Relaxed surfaces of Ca4Ta6O19 (I23)

Miller indices refer to the conventional cell with roughly a = 9.3 Å. A slab's termination, or an adsorbate's site, needn't be the most stable one. Unless it was free, the lattice is the bulk crystal's, which may come from another functional.

A (100) slab (12 Ca, 57 O and 18 Ta atoms), relaxed in r2SCAN:
87
Lattice="9.2567 0 0 0 9.2567 0 0 0 29.5831" pbc="T T F"
O 6.198 0.24 7.318
O 3.058 9.017 7.318
Ta 4.628 0 8.214
O 4.507 1.893 8.673
O 4.749 7.363 8.673
Ca 7.566 1.102 8.909
O 4.628 4.628 8.896
Ca 1.691 8.154 8.909
O 6.652 3.147 9.703
O 2.604 6.11 9.703
O 0.048 3.404 10.026
O 9.209 5.853 10.026
O 0 0 10.07
O 3.25 0.046 10.146
Ta 4.532 3.107 10.051
Ta 4.725 6.149 10.051
O 6.006 9.211 10.146
O 2.572 3.116 10.222
O 6.685 6.14 10.222
Ta 7.722 4.517 10.359
Ta 1.535 4.74 10.359
Ca 1.397 1.222 11.377
Ca 7.86 8.034 11.377
Ta 4.628 0 11.506
O 4.628 4.628 11.483
O 4.869 1.983 11.632
O 4.387 7.274 11.632
O 7.615 4.293 12.196
O 1.642 4.964 12.196
O 3.106 0.223 12.831
O 6.151 9.033 12.831
O 0.266 2.688 13.181
O 8.991 6.569 13.181
Ta 0 4.628 13.32
Ca 5.729 3.216 13.423
Ca 3.528 6.041 13.423
O 0 0 13.515
O 7.3 1.595 14.552
O 1.956 7.662 14.552
Ta 3.099 0 14.792
Ta 6.158 0 14.792
O 4.628 1.31 14.792
Ta 0 1.531 14.792
O 1.272 4.628 14.792
O 4.628 4.628 14.792
O 7.984 4.628 14.792
Ta 0 7.725 14.792
O 4.628 7.946 14.792
O 1.956 1.595 15.032
O 7.3 7.662 15.032
O 0 0 16.068
Ca 3.528 3.216 16.16
Ca 5.729 6.041 16.16
Ta 0 4.628 16.263
O 8.991 2.688 16.402
O 0.266 6.569 16.402
O 6.151 0.223 16.752
O 3.106 9.033 16.752
O 1.642 4.293 17.387
O 7.615 4.964 17.387
O 4.387 1.983 17.951
O 4.869 7.274 17.951
Ta 4.628 0 18.077
O 4.628 4.628 18.101
Ca 7.86 1.222 18.206
Ca 1.397 8.034 18.206
Ta 1.535 4.517 19.224
Ta 7.722 4.74 19.224
O 6.006 0.046 19.437
O 6.685 3.116 19.361
O 2.572 6.14 19.361
O 3.25 9.211 19.437
O 0 0 19.513
Ta 4.725 3.107 19.532
Ta 4.532 6.149 19.532
O 9.209 3.404 19.557
O 0.048 5.853 19.557
O 2.604 3.147 19.88
O 6.652 6.11 19.88
Ca 1.691 1.102 20.674
O 4.628 4.628 20.687
Ca 7.566 8.154 20.674
O 4.749 1.893 20.91
O 4.507 7.363 20.91
Ta 4.628 0 21.369
O 3.058 0.24 22.265
O 6.198 9.017 22.265

A (211) slab (12 Ca, 57 O and 18 Ta atoms), relaxed in r2SCAN with the first 31 atoms held:
87
Lattice="8.0165 0 0 0 13.091 0 0 0 26.1936" pbc="T T F"
Ca 7.264 6.545 11.126
O 7.535 11.056 11.289
O 4.607 2.37 11.407
O 4.607 10.721 11.407
Ta 4.452 4.366 11.517
O 4.863 6.276 11.502
Ca 1.919 1.844 11.711
O 1.935 6.545 11.733
Ca 1.919 11.247 11.711
O 7.535 2.305 11.756
Ta 3.565 7.639 12.144
Ta 6.237 9.818 12.148
O 2.762 4.022 12.436
O 7.666 8.532 12.494
O 0.09 4.829 12.649
O 2.322 9.069 12.747
O 2.672 0 12.775
Ca 4.93 0 12.775
O 4.994 8.581 13.086
O 5.434 4.241 13.241
Ta 7.124 3.273 13.403
Ta 1.78 5.452 13.407
O 6.086 11.105 13.611
O 3.409 6.545 13.818
Ta 0.893 8.725 14.034
O 6.086 1.717 14.078
O 0.737 2.37 14.144
O 0.737 10.721 14.144
O 0.742 6.815 14.416
Ca 1.919 0 14.905
O 2.191 4.51 15.068
O 1.21 9.259 6.909
O 1.446 12.542 7.212
O 5.04 4.551 7.256
O 2.191 4.901 7.546
O 2.434 2.147 7.68
O 4.876 8.765 7.918
Ta 1.424 10.755 7.876
Ta 3.571 3.774 8.011
Ca 7.142 8.424 8.067
Ca 7.122 4.576 8.18
Ta 1.088 1.03 8.378
O 7.284 0.099 8.524
O 5.022 2.318 8.735
O 7.821 10.575 8.732
O 5.163 11.319 8.825
O 7.898 2.506 8.966
O 7.904 6.549 9.008
Ca 2.135 6.419 9.18
O 2.617 10.5 9.299
Ta 4.428 9.573 9.463
Ta 6.636 11.938 9.718
O 3.422 4.464 9.811
O 1.689 0.414 9.957
Ta 6.189 2.162 10.139
O 3.345 8.15 10.272
O 6.077 8.871 10.306
O 6.13 4.185 10.385
O 5.993 0.291 10.791
O 7.22 4.251 15.229
O 7.235 8.868 15.18
Ca 4.66 4.623 15.272
O 7.57 12.809 15.3
O 2.296 8.92 15.459
Ta 7.238 10.853 15.467
Ca 4.672 8.353 15.552
O 3.996 12.879 15.644
Ta 6.478 1.146 15.986
Ta 0.812 3.523 16.049
O 5.125 6.36 16.432
O 5.511 10.678 16.436
O 2.183 2.083 16.471
O 5.007 2.505 16.459
Ca 7.416 6.537 16.491
O 7.704 2.13 16.896
O 0.433 10.605 16.86
Ta 4.371 12.08 17.234
O 0.882 4.858 17.305
Ta 1.975 9.234 17.292
O 6.039 0.033 17.437
Ta 3.603 2.22 17.654
O 3.52 8.316 17.731
Ca 2.935 6.102 17.823
O 0.88 7.827 17.766
O 2.965 10.962 17.766
O 3.729 0.512 18.445
O 3.444 3.827 18.47

A (110) slab (8 Ca, 38 O and 12 Ta atoms), relaxed in r2SCAN with the first 20 atoms held:
58
Lattice="8.0165 0 0 -2.6722 7.5581 0 0 0 27.9839" pbc="T T F"
O 6.086 1.641 11.942
O 0.737 1.042 12.212
O 2.672 3.779 12.212
Ca 4.93 3.779 12.212
Ca 1.919 5.908 12.212
O 4.607 6.516 12.212
O -0.481 6.285 12.481
Ta 7.124 0.631 13.305
O 2.762 7.432 13.928
Ca 1.919 2.714 14.055
O -0.481 2.293 14.247
O 6.086 4.615 14.198
Ta -0.893 6.3 14.391
O 2.762 0.466 14.517
O 4.607 2.411 14.582
O 0.737 5.147 14.582
O 5.434 7.218 14.735
Ta 4.452 0.627 15.484
Ta 6.237 3.152 15.484
O 2.322 3.751 16.233
O 2.113 6.321 7.404
O 3.247 1.087 7.753
O 5.569 4.045 7.842
O -0.653 5.95 7.896
O 5.884 1.359 8.18
Ta 4.277 2.619 8.242
Ca 4.032 5.876 8.312
O 2.93 3.84 8.556
Ta 0.888 6.892 8.568
Ta -0.922 4.45 9.108
O -0.446 2.708 9.714
O 5.031 7.498 9.703
O 0.691 5.156 9.86
Ta 6.22 1.116 10.006
O 2.367 7.134 10.042
O 2.336 0.301 10.145
O 4.541 2.43 10.088
Ca 1.859 2.778 10.381
O 5.97 5.096 10.447
Ta -1.672 7.031 11.126
O 6.074 1.363 16.376
O -0.743 6.159 16.354
Ta 0.965 4.965 16.516
O 2.125 6.568 16.531
O -0.343 3.491 16.759
O 5.008 4.002 16.777
Ca 4.558 6.362 16.892
O 3.391 1.369 17.012
Ta 3.806 3.029 17.945
O 0.105 0.095 18.334
Ca -0.496 7.469 18.335
Ca 7.2 1.962 18.456
O 0.657 5.384 18.548
O 3.562 4.907 18.791
O 5.032 2.347 19.048
O 2.069 2.732 19.106
Ta 1.943 4.557 19.687
O 1.801 4.938 21.382

A (301) slab (16 Ca, 76 O and 24 Ta atoms), relaxed in r2SCAN with the first 45 atoms held:
116
Lattice="9.2567 0 0 4.6284 14.6361 0 0 0 27.3011" pbc="T T F"
O 4.628 10.649 11.514
O 7.663 0.625 11.601
O 1.594 1.053 11.743
O 6.603 8.804 12.008
O 4.403 3.477 12.149
Ca 7.953 4.205 12.086
O 4.854 13.266 12.052
Ta 4.628 8.779 12.237
O 9.257 9.034 12.322
O 11.91 8.662 12.435
Ca 10.561 13.812 12.54
Ta 9.257 0.489 12.722
Ta 4.628 5.366 12.728
Ta 7.711 10.245 12.725
Ta 10.803 10.245 12.725
Ca 10.561 6.679 12.911
O 11.91 11.829 13.016
O 9.257 11.456 13.129
Ta 4.628 11.712 13.214
O 9.031 2.378 13.302
Ca 3.325 1.649 13.364
O 4.854 7.224 13.399
O 6.603 11.686 13.443
O 6.222 4.802 13.708
O 3.034 5.229 13.85
O 4.628 9.842 13.937
O 1.277 0 14.189
O 4.628 0 14.189
O 7.98 0 14.189
O 9.257 4.795 14.441
O 7.663 9.407 14.528
O 10.851 9.834 14.67
O 1.975 2.95 14.935
O 9.482 7.412 14.98
Ca 7.953 12.987 15.014
O 4.403 12.258 15.077
Ta 9.257 2.924 15.164
O 4.628 3.18 15.249
O 7.282 2.807 15.362
Ca 5.932 7.957 15.467
Ta 9.257 9.271 15.65
Ta 3.082 4.391 15.653
Ta 6.174 4.391 15.653
Ta 4.628 14.147 15.656
Ca 5.932 0.825 15.838
Ca 12.278 13.008 7.887
O 10.888 11.359 8.305
O 3.192 6.652 8.647
O 4.496 11.849 8.733
O 8.427 12.713 8.665
O 9.117 0.803 8.787
O 4.417 1.578 8.751
O 6.281 6.965 8.817
O 6.45 0.073 8.982
O 8.865 9.487 9.12
O 4.584 4.461 9.334
Ca 3.361 10.122 9.398
Ta 9.452 11.154 9.508
Ta 4.747 6.459 9.635
Ta 9.011 14.373 9.552
O 6.986 14.592 9.558
O 2.429 3.034 9.783
Ca 1.782 5.37 9.832
Ta 7.571 1.332 9.857
Ta 1.357 1.541 9.913
Ca 6.176 12.321 9.945
O 6.491 2.822 10.139
Ta 4.511 2.85 10.182
Ca 7.9 7.687 10.333
O 4.46 8.292 10.417
O 9.055 2.591 10.491
O 9.839 13.085 10.645
O 10.835 10.616 10.833
O 7.79 11.076 10.973
O 4.413 0.913 11.186
O 9.297 5.881 11.225
O 5.895 5.792 11.309
O 3.305 5.943 11.383
O 7.268 5.924 16.023
Ca 3.274 10.141 16.14
Ta 9.259 5.875 16.169
O 9.531 1.336 16.3
O 4.629 5.507 16.252
O 2.003 5.779 16.419
O 9.087 11.421 16.516
O 6.194 13.556 16.785
O 12.291 14.143 16.845
O 9.338 3.931 16.858
O 8.006 8.882 17.094
O 10.591 8.891 17.095
O 4.703 8.764 17.197
O 4.649 0.094 17.524
O 3.013 3.381 17.556
O 6.07 3.61 17.582
O 9.116 6.473 17.913
Ca 3.225 7.126 18.062
Ca 1.009 2.315 18.188
O 11.273 12.204 18.29
Ta 9.369 11.742 18.383
Ta 4.539 3.723 18.623
Ca 6.425 9.429 18.593
O 7.278 11.867 18.668
Ta 6.173 13.399 18.667
Ta 12.388 13.717 18.695
O 0.092 0.249 18.783
Ta 9.401 8.196 18.782
O 9.541 10.214 19.247
O 4.584 12.459 19.214
Ta 4.605 0.287 19.307
O 4.273 5.354 19.29
O 2.615 0.135 19.442
O 6.596 0.176 19.644
O 10.924 7.668 19.615
O 4.538 2.196 19.799
O 7.86 8.247 19.782
O 9.253 13.109 19.82
